Relaxed crystal structures

NaLiMgSn (F-43m), relaxed in r2SCAN:
{"group": "F-43m", "cell": {"a": 7.006}, "sites": [["Sn", "4a", 0, 0, 0], ["Na", "4b", 0.5, 0.5, 0.5], ["Mg", "4c", 0.25, 0.25, 0.25], ["Li", "4d", 0.75, 0.75, 0.75]]}

NaLiCuSb (F-43m), relaxed in r2SCAN:
{"group": "F-43m", "cell": {"a": 6.563}, "sites": [["Sb", "4a", 0, 0, 0], ["Na", "4b", 0.5, 0.5, 0.5], ["Cu", "4c", 0.25, 0.25, 0.25], ["Li", "4d", 0.75, 0.75, 0.75]]}
